Relaxed point defects in LiMg6ScO8 (P4/mmm)

Each is one defect in a periodic cell, named by the atoms that it adds and removes. Nearby atoms may have rearranged, and its site needn't be the most stable one. Unless it was free, the lattice is the bulk crystal's, which may come from another functional.

Sc in place of one O atom (Li8Mg48O63Sc9, charge -3), loosely relaxed in r2SCAN:
128
Lattice="-8.4041 -8.4041 0 8.4041 -8.4041 0 0 -8.4041 8.529" pbc="T T T"
O -2.087 -12.587 0.036
Li -0.007 -12.616 0.001
Li 4.2 -12.608 0.04
O -4.183 -10.491 0.035
Sc -2.116 -10.52 0.029
O -0.011 -10.503 0.027
Sc 2.1 -10.524 0.023
O 4.158 -10.522 0.036
Li -4.216 -8.411 0.001
O -2.1 -8.415 0.028
Li -0.007 -8.41 0.032
O 2.082 -8.413 0.028
Li 4.201 -8.41 0.016
Sc -2.12 -6.305 0.024
O -0.009 -6.32 0.029
Sc 2.112 -6.293 0.025
O 4.177 -6.311 0.039
O -2.116 -4.245 0.035
Li -0.006 -4.205 0.018
O 2.092 -4.229 0.037
Sc -2.027 -14.758 0.094
Li -4.212 -12.617 0.052
O 2.071 -12.589 0.054
Sc 6.327 -10.482 0.084
Sc -6.353 -10.433 0.092
O -4.187 -6.332 0.053
Sc 2.092 -14.717 0.228
Sc -0.048 -16.854 0.334
Mg -0.003 -18.932 2.185
Mg -2.124 -16.808 2.184
Mg -4.215 -14.693 2.166
Mg 4.217 -14.697 2.209
Mg -6.292 -12.62 2.166
O -4.211 -12.612 2.248
Mg -2.132 -12.61 2.182
O -0.01 -12.629 2.239
Mg 2.108 -12.589 2.208
O 4.194 -12.613 2.25
Mg 6.272 -12.618 2.169
Mg -4.208 -10.535 2.183
O -2.109 -10.511 2.18
Mg -0.013 -10.523 2.162
O 2.088 -10.513 2.178
Mg 4.189 -10.535 2.169
O -4.227 -8.412 2.239
Mg -2.121 -8.416 2.162
O -0.012 -8.414 2.227
Mg 2.099 -8.414 2.151
O 4.193 -8.415 2.225
O -2.111 -6.316 2.179
Mg -0.01 -6.304 2.151
O 2.089 -6.315 2.178
O -0.013 -4.211 2.227
Mg 2.081 -16.828 2.256
Mg -0.021 -14.728 2.251
O -2.233 -14.599 2.278
O 2.236 -14.566 2.327
O -6.199 -10.636 2.274
O 6.18 -10.626 2.251
Mg -0.01 -20.968 4.247
Mg -4.16 -16.817 4.244
O 2.105 -8.43 4.237
O -0.025 -6.298 4.238
O -0.009 -18.913 4.305
O -2.105 -16.817 4.303
Mg -0.019 -16.827 4.264
O 2.093 -16.818 4.326
Mg 4.186 -16.822 4.303
Mg -6.308 -14.71 4.281
O -4.232 -14.721 4.313
Mg -2.134 -14.697 4.303
O -0.009 -14.715 4.326
Mg 2.114 -14.693 4.325
O 4.21 -14.718 4.324
Mg 6.261 -14.716 4.277
O -6.318 -12.635 4.313
Mg -4.214 -12.618 4.305
O -2.112 -12.597 4.322
Mg -0.014 -12.622 4.302
O 2.089 -12.597 4.325
Mg 4.192 -12.615 4.303
O 6.291 -12.63 4.307
Mg -6.294 -10.539 4.304
O -4.195 -10.515 4.321
Mg -2.116 -10.519 4.308
O -0.01 -10.521 4.27
Mg 2.091 -10.547 4.276
O 4.177 -10.516 4.308
Mg 6.28 -10.528 4.281
O -2.118 -8.414 4.27
Mg -0.019 -8.421 4.267
Mg 8.256 -14.474 6.21
Mg 2.334 -8.553 6.205
O -0.026 -20.929 6.288
O -4.12 -16.834 6.285
O -0.007 -16.815 6.345
O 4.172 -16.818 6.338
O -6.335 -14.736 6.332
O -0.009 -12.637 6.339
O -0.05 -8.456 6.291
Mg 2.091 -21.047 6.439
O -2.108 -18.917 6.416
Mg -0.009 -18.9 6.403
O 2.092 -18.921 6.421
Mg 4.209 -18.921 6.44
Mg -2.091 -16.818 6.402
Mg 2.094 -16.816 6.417
Mg 6.262 -16.819 6.39
Mg -4.241 -14.718 6.438
O -2.114 -14.717 6.419
Mg -0.009 -14.715 6.418
O 2.095 -14.713 6.42
Mg 4.215 -14.716 6.448
O 6.269 -14.699 6.354
O -4.22 -12.625 6.368
Mg -2.112 -12.6 6.44
Mg 2.093 -12.594 6.447
O 4.195 -12.614 6.363
Mg 6.259 -12.605 6.436
O -2.116 -10.522 6.386
Mg -0.01 -10.547 6.392
O 2.11 -10.54 6.354
Mg 4.205 -10.55 6.435
Li -7.445 -15.851 7.243
O 0.032 -23.024 8.179
O -6.22 -16.777 8.168
O 6.165 -16.819 8.43
O -0.011 -10.642 8.44

Sc in place of one O atom (Li8Mg48O63Sc9, charge +2, atomic moments summing to 0.8 μB), loosely relaxed in r2SCAN:
128
Lattice="-8.4041 -8.4041 0 8.4041 -8.4041 0 0 -8.4041 8.529" pbc="T T T"
O -1.994 -12.606 0.026
O -0.015 -10.632 0.012
O -4.225 -10.536 0.047
Sc 2.155 -10.488 0.038
O 4.203 -10.532 0.038
O -6.303 -8.446 0.047
Li -4.229 -8.394 0.023
O -2.091 -8.409 0.045
O 2.088 -8.436 0.034
Li 4.207 -8.425 0.04
O 6.316 -8.434 0.046
Sc -6.255 -6.39 0.045
O -4.175 -6.335 0.032
Sc -2.093 -6.298 0.038
O 0.003 -6.33 0.037
Sc 2.102 -6.32 0.043
O 4.189 -6.319 0.029
Li -4.184 -4.234 0.033
O -2.095 -4.223 0.038
Li 0.001 -4.232 0.046
O 2.098 -4.229 0.039
Sc -2.095 -2.134 0.036
O -0.003 -2.127 0.038
Sc 2.072 -2.144 0.035
O 2.086 -12.638 0.063
Sc -2.249 -10.384 0.146
Li 0.01 -8.39 0.064
Sc 6.29 -6.368 0.052
Li 4.161 -4.245 0.051
Mg 0.123 -12.714 0.204
Mg 0 -18.957 2.187
O 0.003 -16.862 2.244
Sc 0.001 -14.807 2.173
O -2.188 -14.734 2.185
O 2.195 -14.745 2.184
Mg -6.311 -12.639 2.194
O -4.213 -12.626 2.238
Mg -2.17 -12.627 2.222
O 0.012 -12.633 2.198
Mg 2.195 -12.628 2.225
O 4.224 -12.629 2.237
Mg 6.312 -12.632 2.188
O -6.305 -10.536 2.17
Mg -4.233 -10.539 2.235
O -2.105 -10.527 2.186
Mg 0.007 -10.485 2.215
O 2.097 -10.537 2.158
Mg 4.211 -10.53 2.197
O 6.305 -10.534 2.17
Mg -6.244 -8.46 2.202
Mg 6.247 -8.459 2.201
O -4.176 -8.448 2.243
Mg -2.092 -8.398 2.234
O -0.001 -8.435 2.235
Mg 2.104 -8.425 2.201
O 4.188 -8.442 2.244
Mg -4.165 -6.338 2.188
O -2.089 -6.328 2.172
Mg 0.007 -6.323 2.19
O 2.097 -6.332 2.172
Mg 4.174 -6.337 2.19
O 0.001 -4.227 2.248
O 0.012 -18.932 4.29
O -2.105 -16.857 4.308
O 2.117 -16.851 4.301
Mg 0.004 -16.832 4.303
Mg -6.3 -14.74 4.309
O -4.214 -14.738 4.309
Mg -2.151 -14.737 4.312
Mg 2.155 -14.741 4.307
O 4.222 -14.737 4.305
Mg -8.396 -12.641 4.3
O -6.307 -12.629 4.311
Mg -4.208 -12.641 4.31
O -2.102 -12.624 4.292
Mg 0.002 -12.614 4.321
O 2.104 -12.625 4.287
Mg 4.184 -12.637 4.277
O 6.303 -12.638 4.288
Mg -6.273 -10.541 4.283
O -4.196 -10.538 4.306
Mg -2.1 -10.53 4.318
O 0.002 -10.538 4.29
Mg 2.103 -10.528 4.307
O 4.208 -10.542 4.307
Mg 6.301 -10.538 4.295
Mg -4.185 -8.436 4.308
O -2.09 -8.439 4.305
Mg 0.008 -8.432 4.308
O 2.099 -8.44 4.302
Mg 4.192 -8.437 4.308
Mg -2.093 -6.356 4.286
O 0.002 -6.327 4.308
Mg 0.13 -18.758 6.268
Mg 6.112 -12.765 6.26
O 4.164 -12.641 6.349
O 0.019 -21.034 6.407
O 2.122 -18.925 6.433
O -4.191 -16.853 6.373
Mg -2.104 -16.823 6.402
O 0.014 -16.801 6.354
Mg 2.142 -16.804 6.406
O 4.21 -16.841 6.366
Mg 4.188 -14.77 6.422
O -6.288 -14.739 6.427
Mg -4.2 -14.739 6.415
O -2.101 -14.735 6.44
Mg 0.005 -14.721 6.441
O 2.109 -14.734 6.439
O 6.288 -14.748 6.409
Mg -6.258 -12.645 6.399
O -4.196 -12.631 6.368
Mg -2.099 -12.634 6.408
O 0.001 -12.634 6.36
Mg 2.09 -12.638 6.407
Mg -4.186 -10.533 6.406
O -2.095 -10.533 6.438
Mg -0.001 -10.538 6.407
O 2.099 -10.536 6.438
Mg 4.188 -10.535 6.401
Mg -2.101 -8.435 6.409
O 0.003 -8.439 6.369
Mg 2.107 -8.438 6.403
Mg 0.008 -6.363 6.387
O -2.064 -18.975 6.47
Li -0.986 -20.06 7.414
O 0.022 -23.096 8.48
Li 0.001 -8.476 8.475

Sc in place of one O atom (Li8Mg48O63Sc9, charge +4, atomic moments summing to 0.4 μB), loosely relaxed in r2SCAN:
128
Lattice="-8.4041 -8.4041 0 8.4041 -8.4041 0 0 -8.4041 8.529" pbc="T T T"
O -1.995 -12.622 0.031
O -0.017 -10.632 0.012
O -4.226 -10.535 0.046
Sc 2.157 -10.486 0.037
O 4.204 -10.531 0.036
O -6.304 -8.433 0.047
Li -4.221 -8.412 0.022
O -2.09 -8.404 0.04
O 2.087 -8.431 0.03
Li 4.197 -8.445 0.038
O 6.317 -8.417 0.045
O -4.181 -6.337 0.038
O 4.199 -6.318 0.035
Li -4.176 -4.216 0.032
O -2.092 -4.224 0.034
O 2.095 -4.232 0.036
Sc -2.096 -2.136 0.032
O -0.003 -2.124 0.038
Sc 2.075 -2.145 0.032
O 0.017 -14.706 0.069
O 2.088 -12.65 0.064
Sc -2.248 -10.379 0.145
Li 0.01 -8.395 0.109
Sc -2.09 -6.297 0.052
O 0.004 -6.329 0.057
Sc 2.096 -6.319 0.058
Li 0.001 -4.224 0.088
Li 4.152 -4.224 0.051
Mg 0.126 -12.709 0.204
Sc 0.006 -14.82 2.129
O -2.093 -14.74 2.175
O 2.106 -14.748 2.182
O 0.014 -12.671 2.221
Mg -6.311 -12.638 2.198
O -4.202 -12.638 2.239
Mg -2.166 -12.62 2.207
Mg 2.194 -12.619 2.214
O 4.215 -12.64 2.236
Mg 6.312 -12.631 2.19
O -6.309 -10.531 2.171
Mg -4.232 -10.541 2.23
O -2.101 -10.53 2.186
Mg 0.007 -10.462 2.207
O 2.094 -10.54 2.159
Mg 4.211 -10.53 2.193
O 6.31 -10.528 2.169
Mg -6.235 -8.47 2.191
Mg 6.241 -8.468 2.189
O -4.184 -8.436 2.244
Mg -2.092 -8.398 2.236
O -0.001 -8.427 2.233
Mg 2.104 -8.424 2.204
O 4.197 -8.43 2.244
Mg -4.161 -6.337 2.195
O -2.093 -6.327 2.166
Mg 0.006 -6.321 2.202
O 2.099 -6.33 2.167
Mg 4.167 -6.336 2.201
O 0.002 -4.23 2.247
Mg 0 -2.17 2.18
O 0.003 -16.829 2.276
O 0.012 -18.945 4.298
Mg 0.006 -16.934 4.3
O -2.072 -16.812 4.297
O 2.086 -16.807 4.291
O -4.227 -14.738 4.302
Mg -2.238 -14.737 4.335
Mg 2.244 -14.74 4.328
O 4.236 -14.736 4.299
O -2.067 -12.67 4.28
O 2.074 -12.67 4.278
Mg -8.395 -12.643 4.303
O -6.308 -12.633 4.313
Mg -4.217 -12.633 4.307
Mg 4.192 -12.628 4.271
O 6.303 -12.642 4.286
Mg 0.004 -12.516 4.314
Mg -6.27 -10.55 4.285
O -4.195 -10.538 4.303
Mg -2.104 -10.521 4.314
O 0.002 -10.52 4.288
Mg 2.108 -10.516 4.304
O 4.208 -10.541 4.304
Mg 6.298 -10.546 4.293
Mg -4.174 -8.444 4.305
O -2.089 -8.433 4.306
Mg 0.009 -8.426 4.307
O 2.099 -8.434 4.304
Mg 4.182 -8.444 4.305
Mg -2.085 -6.354 4.276
O 0.001 -6.326 4.313
Mg 2.095 -6.334 4.303
Mg 6.11 -12.753 6.249
Mg 0.127 -18.754 6.291
O 0.013 -16.769 6.313
O 0.001 -12.674 6.32
O 4.159 -12.65 6.34
O 0.018 -21.057 6.43
O 2.119 -18.917 6.43
O -4.188 -16.844 6.366
Mg -2.106 -16.822 6.406
Mg 2.143 -16.805 6.411
O 4.207 -16.833 6.36
Mg 4.175 -14.768 6.404
Mg -4.189 -14.738 6.4
O -2.078 -14.735 6.422
O 2.086 -14.735 6.421
O 6.294 -14.746 6.436
Mg -6.259 -12.632 6.393
O -4.192 -12.64 6.361
Mg -2.097 -12.635 6.411
Mg 2.088 -12.639 6.411
Mg -4.184 -10.534 6.405
O -2.09 -10.54 6.432
Mg 0 -10.528 6.415
O 2.095 -10.543 6.433
Mg 4.187 -10.535 6.402
Mg -2.1 -8.448 6.397
O 0.002 -8.427 6.377
Mg 2.106 -8.45 6.393
Mg 0.008 -6.363 6.377
O -2.059 -18.97 6.466
O -6.295 -14.74 6.451
Mg 0.005 -14.721 6.55
Li -0.995 -20.069 7.418
Li 0.001 -8.484 8.445
Sc -6.192 -14.793 8.525
Sc 6.216 -14.771 8.526

Sc in place of one O atom (Li8Mg48O63Sc9, charge -2, atomic moments summing to 0.6 μB), loosely relaxed in r2SCAN:
128
Lattice="-8.4041 -8.4041 0 8.4041 -8.4041 0 0 -8.4041 8.529" pbc="T T T"
Li -4.213 -12.618 0.043
O -2.097 -12.586 0.029
Li -0.01 -12.599 0.01
O 2.079 -12.578 0.049
Li 4.21 -12.597 0.039
O -4.182 -10.501 0.029
Sc -2.113 -10.517 0.028
O -0.012 -10.501 0.027
Sc 2.101 -10.516 0.021
O 4.157 -10.518 0.041
Li -4.195 -8.413 0.012
O -2.097 -8.415 0.028
Li -0.007 -8.411 0.027
O 2.078 -8.408 0.027
Li 4.179 -8.412 0.015
O -4.175 -6.325 0.049
Sc -2.113 -6.303 0.022
O -0.005 -6.325 0.026
Sc 2.105 -6.299 0.026
O 4.17 -6.305 0.036
O -2.114 -4.246 0.041
Li -0.009 -4.226 0.014
O 2.098 -4.234 0.035
Sc -2.065 -14.745 0.06
Sc -6.342 -10.472 0.057
Sc 6.328 -10.481 0.096
Sc 2.121 -14.684 0.207
Sc -0.069 -16.877 0.329
Mg 2.111 -16.798 2.23
Mg -4.213 -14.699 2.171
Mg 0.009 -14.697 2.234
Mg 4.227 -14.697 2.211
O -2.185 -14.636 2.229
Mg -6.296 -12.617 2.17
O -4.21 -12.612 2.244
Mg -2.124 -12.609 2.178
O -0.007 -12.619 2.232
Mg 2.11 -12.58 2.21
O 4.19 -12.618 2.25
Mg 6.267 -12.632 2.175
O -6.234 -10.586 2.225
Mg 8.368 -10.559 2.188
Mg -4.207 -10.527 2.178
O -2.107 -10.51 2.171
Mg -0.013 -10.516 2.167
O 2.082 -10.508 2.175
Mg 4.175 -10.54 2.176
O -4.215 -8.41 2.231
Mg -2.112 -8.416 2.167
O -0.009 -8.413 2.229
Mg 2.094 -8.412 2.158
O 4.181 -8.415 2.229
Mg 6.249 -8.441 2.187
O -2.105 -6.322 2.175
Mg -0.009 -6.309 2.159
O 2.089 -6.314 2.171
O -0.011 -4.222 2.229
O 2.231 -14.574 2.304
O 6.164 -10.643 2.261
Mg -0.011 -20.975 4.254
O -0.009 -18.917 4.297
Mg 2.104 -18.927 4.293
Mg -4.168 -16.819 4.254
O -2.109 -16.817 4.298
Mg -0.013 -16.821 4.253
O 2.098 -16.815 4.315
Mg 4.188 -16.822 4.298
Mg -6.307 -14.711 4.285
O -4.225 -14.719 4.307
Mg -2.12 -14.703 4.294
O -0.008 -14.71 4.316
Mg 2.11 -14.697 4.319
O 4.21 -14.719 4.319
Mg 6.266 -14.716 4.277
O -6.315 -12.627 4.305
Mg -4.211 -12.614 4.302
O -2.112 -12.604 4.308
Mg -0.015 -12.62 4.299
O 2.089 -12.597 4.319
Mg 4.192 -12.615 4.302
O 6.293 -12.633 4.311
O -4.201 -10.515 4.307
Mg -2.116 -10.519 4.301
O -0.009 -10.517 4.276
Mg 2.091 -10.541 4.277
O 4.175 -10.515 4.312
Mg 6.279 -10.528 4.286
O -2.113 -8.412 4.277
Mg -0.015 -8.419 4.271
O 2.104 -8.424 4.256
O -0.02 -6.299 4.255
Mg 8.263 -14.483 6.235
Mg 2.324 -8.546 6.236
O -0.021 -20.94 6.301
O -4.132 -16.828 6.301
O -0.007 -16.815 6.335
O 4.172 -16.818 6.335
O -0.011 -12.636 6.336
O -0.041 -8.447 6.308
Mg 2.095 -21.034 6.433
O -2.109 -18.917 6.415
Mg -0.008 -18.898 6.401
O 2.094 -18.919 6.417
Mg 4.211 -18.921 6.439
Mg -2.091 -16.816 6.402
Mg 2.092 -16.816 6.41
Mg 6.254 -16.823 6.386
O -6.342 -14.748 6.372
Mg -4.227 -14.713 6.434
O -2.111 -14.714 6.418
Mg -0.009 -14.716 6.41
O 2.095 -14.713 6.424
Mg 4.207 -14.716 6.435
O 6.275 -14.698 6.367
O -4.221 -12.624 6.362
Mg -2.114 -12.597 6.439
Mg 2.092 -12.603 6.434
O 4.193 -12.616 6.359
Mg 6.258 -12.599 6.426
Mg -0.016 -10.554 6.385
Mg 4.209 -10.55 6.426
O -2.112 -10.515 6.392
O 2.11 -10.535 6.367
Li -7.452 -15.856 7.297
O 0.016 -23.031 8.262
O -6.225 -16.795 8.264
O 6.147 -16.803 8.44
O 0.004 -10.662 8.441

Sc in place of one Li atom (Li7Mg48O64Sc9, charge +1, atomic moments summing to 0.8 μB), loosely relaxed in r2SCAN:
128
Lattice="-8.4041 -8.4041 0 8.4041 -8.4041 0 0 -8.4041 8.529" pbc="T T T"
Sc -2.141 -14.666 0
O -0.002 -16.807 2.133
O -2.098 -14.709 2.131
O 2.097 -14.709 2.129
O -6.307 -10.5 2.129
O -2.099 -10.501 2.136
Mg -0.001 -10.497 2.148
O 2.098 -10.501 2.136
O 6.306 -10.5 2.129
Mg -2.095 -8.403 2.148
Mg 2.092 -8.402 2.148
O -2.099 -6.304 2.137
Mg 0 -6.309 2.148
O 2.098 -6.304 2.137
Mg -4.212 -14.7 2.153
Mg 4.212 -14.7 2.153
Mg 0 -14.637 2.184
Mg -6.298 -12.615 2.153
O -4.203 -12.605 2.206
Mg -2.108 -12.594 2.154
O -0.001 -12.592 2.208
Mg 2.106 -12.594 2.154
O 4.201 -12.606 2.206
Mg 6.296 -12.615 2.154
Mg -4.192 -10.511 2.153
Mg 4.192 -10.51 2.154
Mg -6.235 -8.402 2.183
O -4.19 -8.403 2.208
O -0.002 -8.403 2.211
O 4.187 -8.403 2.208
Mg 6.233 -8.403 2.183
O -0.001 -4.214 2.208
Mg 0 -2.168 2.183
O -0.001 -18.9 4.249
O -2.094 -16.807 4.249
O 2.091 -16.807 4.249
Mg -0.001 -16.808 4.27
Mg -6.301 -14.703 4.261
O -4.203 -14.709 4.262
Mg -2.106 -14.703 4.265
O -0.001 -14.716 4.25
Mg 2.103 -14.703 4.264
O 4.201 -14.709 4.262
Mg 6.298 -14.703 4.261
O -6.307 -12.605 4.262
Mg -4.203 -12.606 4.262
O -2.099 -12.605 4.263
Mg -0.001 -12.606 4.262
O 2.098 -12.605 4.262
Mg 4.201 -12.606 4.262
O 6.305 -12.605 4.262
Mg -6.301 -10.508 4.264
O -4.203 -10.502 4.262
Mg -2.106 -10.508 4.26
O -0.001 -10.496 4.275
Mg 2.103 -10.508 4.26
O 4.201 -10.502 4.262
Mg 6.298 -10.508 4.265
Mg -4.203 -8.404 4.262
O -2.094 -8.403 4.275
Mg -0.001 -8.403 4.255
O 2.091 -8.403 4.275
Mg 4.201 -8.404 4.263
O -0.001 -6.311 4.275
Mg -0.001 -4.201 4.263
Mg -0.002 -23.042 6.342
O -0.001 -20.996 6.317
Mg -6.235 -16.808 6.341
O -4.19 -16.807 6.316
O -0.001 -16.807 6.313
O 4.188 -16.807 6.316
Mg 6.233 -16.808 6.341
O -4.203 -12.605 6.318
O -0.001 -12.618 6.317
O 4.201 -12.605 6.318
Mg -0.002 -10.573 6.341
O -2.101 -18.906 6.388
Mg -0.003 -18.902 6.375
O 2.097 -18.907 6.388
Mg -2.095 -16.808 6.376
Mg 2.092 -16.809 6.375
O -6.309 -14.711 6.396
Mg -4.195 -14.7 6.371
O -2.101 -14.709 6.389
Mg -0.003 -14.713 6.376
O 2.096 -14.71 6.388
Mg 4.189 -14.7 6.37
O 6.304 -14.71 6.397
Mg -6.298 -12.596 6.371
Mg -2.108 -12.617 6.371
Mg 2.106 -12.617 6.371
Mg 6.296 -12.595 6.371
Mg -4.215 -10.511 6.371
O -2.1 -10.501 6.396
O 2.096 -10.502 6.395
Mg 4.211 -10.51 6.371
O -0.001 -8.404 6.392
O -0.001 -23.069 8.527
O -2.107 -20.994 8.527
Li -0.001 -20.972 8.527
O 2.105 -20.995 8.527
O -4.189 -18.913 8.527
Sc -2.094 -18.9 8.526
O -0.001 -18.905 8.526
Sc 2.091 -18.901 8.527
O 4.186 -18.913 8.527
O -6.264 -16.807 8.526
Li -4.167 -16.807 8.526
O -2.1 -16.807 8.526
Li -0.002 -16.807 8.527
O 2.097 -16.807 8.526
Li 4.163 -16.807 8.527
O 6.26 -16.807 8.527
Sc -6.265 -14.667 8.527
O -4.189 -14.702 8.526
Sc -2.094 -14.714 8.527
O -0.002 -14.71 8.527
Sc 2.091 -14.713 8.527
O 4.186 -14.702 8.526
Li -4.203 -12.605 8.526
O -2.107 -12.62 8.527
Li -0.001 -12.643 8.527
O 2.105 -12.62 8.527
Li 4.201 -12.605 8.527
Sc -2.141 -10.544 8.527
O -0.001 -10.545 8.526
Sc 2.139 -10.543 8.527
Sc -0.001 -8.403 8.527

Sc in place of one Mg atom (Li8Mg47O64Sc9, charge +1), loosely relaxed in r2SCAN:
128
Lattice="-8.4041 -8.4041 0 8.4041 -8.4041 0 0 -8.4041 8.529" pbc="T T T"
Sc -2.104 -10.509 0.006
Sc 2.104 -10.51 0.008
Li 4.202 -8.405 -0.001
Sc -2.104 -6.3 0.007
O 0.001 -6.304 -0.001
Sc 2.105 -6.299 0.007
Li 0 -8.405 0.051
Mg -4.207 -14.703 2.149
O -2.098 -14.712 2.134
Mg -0.001 -14.666 2.109
O 2.095 -14.713 2.132
Mg 4.206 -14.704 2.148
Mg -6.299 -12.612 2.148
Mg -2.105 -12.602 2.149
Mg 2.105 -12.603 2.149
Mg 6.299 -12.61 2.148
O -6.305 -10.502 2.132
Mg -4.195 -10.509 2.149
O -2.099 -10.505 2.129
O 2.104 -10.506 2.13
O 6.311 -10.5 2.131
Mg -6.261 -8.406 2.108
Mg 6.262 -8.404 2.109
O -2.102 -6.302 2.13
O 2.1 -6.304 2.13
Mg 0.004 -2.144 2.108
O 0.001 -16.809 2.182
O -4.202 -12.607 2.207
O 0.001 -12.604 2.208
O 4.202 -12.607 2.207
Mg 0.003 -10.503 2.152
Mg 4.201 -10.51 2.15
O -4.198 -8.405 2.208
Mg -2.097 -8.404 2.152
O 0.001 -8.405 2.204
Mg 2.098 -8.406 2.153
O 4.199 -8.405 2.208
Mg -0.001 -6.307 2.153
O 0 -4.206 2.208
O 0.001 -18.918 4.261
O -2.108 -16.808 4.263
Sc 0.001 -16.809 4.262
O 2.11 -16.81 4.262
O -4.204 -14.711 4.262
Mg -2.137 -14.672 4.265
O -0.001 -14.699 4.264
Mg 2.135 -14.674 4.263
O 4.203 -14.71 4.263
O -6.305 -12.609 4.262
Mg -4.202 -12.608 4.264
O -2.099 -12.605 4.263
Mg 0 -12.581 4.263
O 2.099 -12.607 4.263
Mg 4.201 -12.607 4.263
O 6.304 -12.608 4.262
Mg -6.267 -10.542 4.263
O -4.2 -10.505 4.263
Mg -2.097 -10.503 4.263
O 0.002 -10.502 4.262
Mg 2.1 -10.505 4.264
O 4.202 -10.504 4.263
Mg 6.27 -10.54 4.263
Mg -4.176 -8.406 4.263
O -2.096 -8.405 4.262
Mg 0.001 -8.404 4.263
O 2.099 -8.406 4.263
Mg 4.178 -8.405 4.264
Mg -2.099 -6.306 4.264
O 0 -6.307 4.263
Mg 2.098 -6.307 4.264
Mg 0 -4.228 4.263
O 0.001 -21.014 6.318
O -4.205 -16.809 6.318
O 0 -16.809 6.342
O 4.206 -16.809 6.318
O -4.202 -12.606 6.32
O 0.001 -12.604 6.318
O 4.203 -12.607 6.319
O 0.001 -8.405 6.321
Mg -0.003 -18.952 6.416
O -2.099 -18.906 6.394
O 2.094 -18.907 6.394
Mg -2.142 -16.81 6.417
Mg 2.143 -16.811 6.417
O -6.303 -14.71 6.398
Mg -4.208 -14.704 6.376
O -2.097 -14.713 6.395
Mg -0.002 -14.667 6.418
O 2.096 -14.714 6.394
Mg 4.206 -14.704 6.377
O 6.303 -14.709 6.398
Mg -6.299 -12.614 6.376
Mg -2.104 -12.603 6.376
Mg 2.106 -12.603 6.377
Mg 6.3 -12.612 6.377
Mg -4.2 -10.51 6.377
O -2.103 -10.507 6.397
Mg -0.002 -10.502 6.372
O 2.099 -10.507 6.397
Mg 4.195 -10.509 6.377
Mg -2.096 -8.406 6.372
Mg 2.098 -8.406 6.373
Mg 0 -6.308 6.373
O 0.002 -23.112 8.528
O -2.1 -21.011 8.527
Li 0 -21.011 8.527
O 2.101 -21.011 8.527
O -4.201 -18.909 8.528
O 0 -18.91 8.527
O 4.202 -18.909 8.528
O -6.303 -16.808 8.528
Li -4.202 -16.809 8.527
O -2.101 -16.809 8.527
O 2.102 -16.808 8.528
O 6.303 -16.809 8.527
Sc -6.298 -14.705 8.52
O -4.201 -14.708 8.527
O 4.203 -14.709 8.527
Sc 6.301 -14.703 8.522
Li -4.202 -12.607 8.528
O -2.1 -12.607 8.527
Li 0 -12.607 8.527
O 2.101 -12.607 8.527
Li 4.203 -12.607 8.527
Sc -2.104 -10.511 8.52
O 0 -10.506 8.526
Sc 2.106 -10.509 8.52
Li 0 -8.405 8.48
